Relaxed structures: AlAs0.25Sb0.75/ZnTe on GaSb(110)

Each layer is strained to the substrate's lattice, and an alloy is one quasirandom cell.

A superlattice of the two layers (Al32As8Sb24Te32Zn32), relaxed in r2SCAN:
128
Lattice="8.6394 0 0 0 12.218 0 0 0 34.1369" pbc="T T T"
Sb 6.499 10.763 1.012
As 2.136 4.585 1.072
Sb 6.497 4.579 1.064
Al 0.111 6.03 1.081
Al 4.201 5.992 1.12
As 2.135 10.776 1.124
Al 4.213 12.14 1.067
Al 0.1 0.012 1.187
As 0.067 1.554 3.148
Sb 4.282 1.571 3.13
Al 2.067 3.093 3.07
Sb 0.057 7.741 3.119
Sb 4.258 7.739 3.127
Al 6.477 9.2 3.13
Al 6.601 2.956 3.162
Al 2.157 9.401 3.202
Al 0.121 0.07 5.184
Sb 2.144 4.614 5.265
Sb 6.498 4.611 5.263
Al 0.017 6.186 5.265
Al 4.304 6.161 5.253
As 2.137 10.787 5.292
Sb 6.495 10.784 5.265
Al 4.195 12.205 5.265
Sb 0.052 1.565 7.407
Sb 4.265 1.563 7.409
Al 6.481 3.052 7.412
Sb 0.055 7.729 7.417
Sb 4.264 7.725 7.414
Al 6.492 9.211 7.421
Al 2.143 9.4 7.406
Al 2.155 3.186 7.505
As 2.141 4.617 9.538
Sb 6.494 4.621 9.549
Al 0.119 6.092 9.518
Al 4.195 6.071 9.53
As 2.137 10.786 9.523
Sb 6.497 10.791 9.545
Al 4.207 12.183 9.524
Al 0.108 0.052 9.601
Al 2.067 3.102 11.533
As 0.071 1.562 11.595
Sb 4.276 1.576 11.621
Al 6.6 2.953 11.631
Sb 0.063 7.725 11.62
Sb 4.254 7.726 11.61
Al 6.479 9.174 11.63
Al 2.157 9.391 11.609
Al 0.113 0.092 13.63
Sb 2.14 4.616 13.737
Sb 6.501 4.615 13.731
Al 4.311 6.153 13.738
As 2.136 10.804 13.688
Sb 6.499 10.808 13.733
Al 0.009 6.192 13.778
Al 4.203 12.216 13.756
Al 2.149 9.287 15.693
Sb 0.013 1.52 15.88
Sb 4.307 1.522 15.932
Al 6.481 3.041 15.858
Al 2.158 3.055 15.882
Sb 0.02 7.719 15.93
Sb 4.298 7.718 15.88
Al 6.487 9.215 15.857
Zn 4.319 0.009 18.024
Zn 8.638 0 17.981
Zn 0.01 6.148 17.998
Zn 4.307 6.164 17.968
Te 2.162 10.66 18.016
Te 2.162 4.57 18.08
Te 6.475 4.576 18.051
Te 6.476 10.664 18.099
Te 4.321 1.473 20.224
Te 8.637 1.469 20.192
Zn 2.159 2.983 20.214
Zn 6.479 2.995 20.194
Te 0 7.571 20.226
Te 4.319 7.569 20.213
Zn 2.16 9.084 20.17
Zn 6.479 9.081 20.224
Te 6.48 4.526 22.347
Te 2.158 10.631 22.325
Zn 0.001 12.161 22.346
Te 2.158 4.524 22.357
Zn 0.001 6.045 22.372
Zn 4.317 6.045 22.363
Te 6.479 10.638 22.352
Zn 4.316 12.156 22.363
Te 0.002 1.466 24.504
Te 4.317 1.469 24.509
Zn 2.159 2.991 24.503
Zn 6.48 2.988 24.493
Te 0.002 7.582 24.51
Te 4.317 7.58 24.508
Zn 2.159 9.109 24.492
Zn 6.479 9.1 24.495
Te 6.48 4.524 26.64
Te 6.48 10.639 26.637
Te 2.159 4.515 26.66
Zn 0.005 6.043 26.652
Zn 4.314 6.043 26.655
Te 2.159 10.628 26.659
Zn 0.004 12.158 26.66
Zn 4.314 12.153 26.652
Te 4.323 1.467 28.797
Te 8.637 1.461 28.822
Zn 2.159 2.981 28.813
Zn 6.481 2.998 28.791
Te 4.323 7.582 28.801
Te 8.637 7.582 28.793
Zn 2.16 9.099 28.821
Zn 6.48 9.11 28.78
Te 6.478 4.524 30.94
Zn 0.015 6.036 30.924
Zn 4.308 6.05 30.945
Te 6.478 10.616 30.939
Zn 4.308 12.138 30.929
Te 2.164 4.517 30.958
Te 2.164 10.606 30.997
Zn 0.014 12.132 30.97
Te 0.043 1.507 33.105
Te 4.277 1.504 33.054
Zn 6.48 3.03 33.137
Te 0.045 7.603 33.066
Te 4.275 7.597 33.108
Zn 6.487 9.13 33.146
Zn 2.159 3.149 33.233
Zn 2.152 9.266 33.314
